Relaxed surfaces of Ti2AuGa5 (P4/mmm)

Miller indices refer to the conventional cell with roughly a = 4.0 Å, c = 7.8 Å. A slab's termination, or an adsorbate's site, needn't be the most stable one. Unless it was free, the lattice is the bulk crystal's, which may come from another functional.

A (112) slab (4 Au, 20 Ga and 8 Ti atoms), relaxed in RPBE:
32
Lattice="5.8005 0 0 0 9.8116 0 0 0 21.766" pbc="T T F"
Ga 1.438 0.656 7.121
Ga 4.363 0.656 7.121
Ga 1.465 5.633 7.137
Ga 4.335 5.633 7.137
Ga 2.9 3.085 7.224
Au 0 8.039 7.232
Ti 2.9 8.085 7.47
Ti 0 3.126 7.626
Au 2.9 6.354 9.646
Ga 1.457 8.845 9.625
Ga 4.344 8.845 9.625
Ga 0 1.435 9.668
Ga 1.476 3.97 9.736
Ga 4.324 3.97 9.736
Ti 0 6.423 9.706
Ti 2.9 1.476 9.895
Ti 0 9.574 11.871
Ga 1.424 7.08 12.03
Ga 4.377 7.08 12.03
Ga 1.444 2.205 12.141
Ga 4.357 2.205 12.141
Ti 2.9 4.627 12.06
Au 0 4.696 12.12
Ga 2.9 9.615 12.098
Ti 2.9 7.924 14.14
Ti 0 2.965 14.296
Au 2.9 3.012 14.534
Ga 0 7.965 14.542
Ga 1.462 0.583 14.645
Ga 4.338 0.583 14.645
Ga 1.435 5.417 14.629
Ga 4.366 5.417 14.629

A (112) slab with H added as an adsorbate (4 Au, 20 Ga, 1 H and 8 Ti atoms), relaxed in RPBE with the first 16 atoms held:
33
Lattice="5.8005 0 0 0 9.8116 0 0 0 21.766" pbc="T T F"
Ga 1.438 0.656 5.871
Ga 4.363 0.656 5.871
Ga 1.465 5.633 5.887
Ga 4.335 5.633 5.887
Ga 2.9 3.085 5.974
Au 0 8.039 5.982
Ti 2.9 8.085 6.22
Ti 0 3.126 6.376
Ga 0 1.435 8.418
Au 2.9 6.354 8.396
Ga 1.457 8.845 8.375
Ga 4.344 8.845 8.375
Ga 1.476 3.97 8.486
Ga 4.324 3.97 8.486
Ti 0 6.423 8.456
Ti 2.9 1.476 8.645
Ti 5.795 9.592 10.619
Ga 1.429 7.11 10.72
Ti 2.891 4.636 10.775
Ga 4.374 7.077 10.781
Ga 1.47 2.222 10.927
Ga 4.373 2.234 10.894
Au 0.004 4.713 10.925
Ga 2.899 9.62 10.857
Ti 2.853 7.879 12.888
Ti 0.013 2.931 13.103
Ga 1.365 5.515 13.262
Ga 5.724 7.934 13.294
Ga 1.432 0.501 13.385
Ga 4.348 0.509 13.406
Au 3.009 2.842 13.42
Ga 4.297 5.352 13.39
H 1.488 3.69 14.125

A (112) slab with H added as an adsorbate (4 Au, 20 Ga, 1 H and 8 Ti atoms), relaxed in RPBE with the first 16 atoms held:
33
Lattice="5.8005 0 0 0 9.8116 0 0 0 21.766" pbc="T T F"
Ga 1.438 0.656 5.871
Ga 4.363 0.656 5.871
Ga 1.465 5.633 5.887
Ga 4.335 5.633 5.887
Ga 2.9 3.085 5.974
Au 0 8.039 5.982
Ti 2.9 8.085 6.22
Ti 0 3.126 6.376
Ga 0 1.435 8.418
Au 2.9 6.354 8.396
Ga 1.457 8.845 8.375
Ga 4.344 8.845 8.375
Ga 1.476 3.97 8.486
Ga 4.324 3.97 8.486
Ti 0 6.423 8.456
Ti 2.9 1.476 8.645
Ti 0.002 9.593 10.639
Ti 2.881 4.628 10.806
Ga 1.413 7.084 10.769
Ga 4.36 7.086 10.763
Ga 2.911 9.618 10.832
Ga 1.473 2.22 10.89
Ga 4.362 2.22 10.897
Au 5.763 4.704 10.86
Ti 2.883 7.919 12.884
Ti 0.041 2.879 13.055
Ga 1.365 0.395 13.327
Ga 1.434 5.43 13.308
Ga 5.721 7.895 13.309
Ga 4.286 0.581 13.41
Au 3.012 3.145 13.416
Ga 4.419 5.404 13.371
H 1.527 2.176 14.099

A (112) slab with H added as an adsorbate (4 Au, 20 Ga, 1 H and 8 Ti atoms), relaxed in RPBE with the first 16 atoms held:
33
Lattice="5.8005 0 0 0 9.8116 0 0 0 21.766" pbc="T T F"
Ga 1.438 0.656 5.871
Ga 4.363 0.656 5.871
Ga 1.465 5.633 5.887
Ga 4.335 5.633 5.887
Ga 2.9 3.085 5.974
Au 0 8.039 5.982
Ti 2.9 8.085 6.22
Ti 0 3.126 6.376
Ga 0 1.435 8.418
Au 2.9 6.354 8.396
Ga 1.457 8.845 8.375
Ga 4.344 8.845 8.375
Ga 1.476 3.97 8.486
Ga 4.324 3.97 8.486
Ti 0 6.423 8.456
Ti 2.9 1.476 8.645
Ti 0.009 9.6 10.621
Ga 1.455 7.119 10.745
Au 0.004 4.674 10.774
Ga 4.414 7.081 10.81
Ga 1.445 2.211 10.891
Ga 4.34 2.221 10.883
Ti 2.886 4.674 10.871
Ga 2.92 9.617 10.858
Ti 2.92 7.876 12.93
Ti 5.767 2.933 13.03
Ga 1.277 5.409 13.245
Au 2.847 3.009 13.308
Ga 4.325 5.278 13.322
Ga 0.094 8.049 13.255
Ga 1.488 0.596 13.425
Ga 4.332 0.572 13.405
H 3.665 6.652 14.214
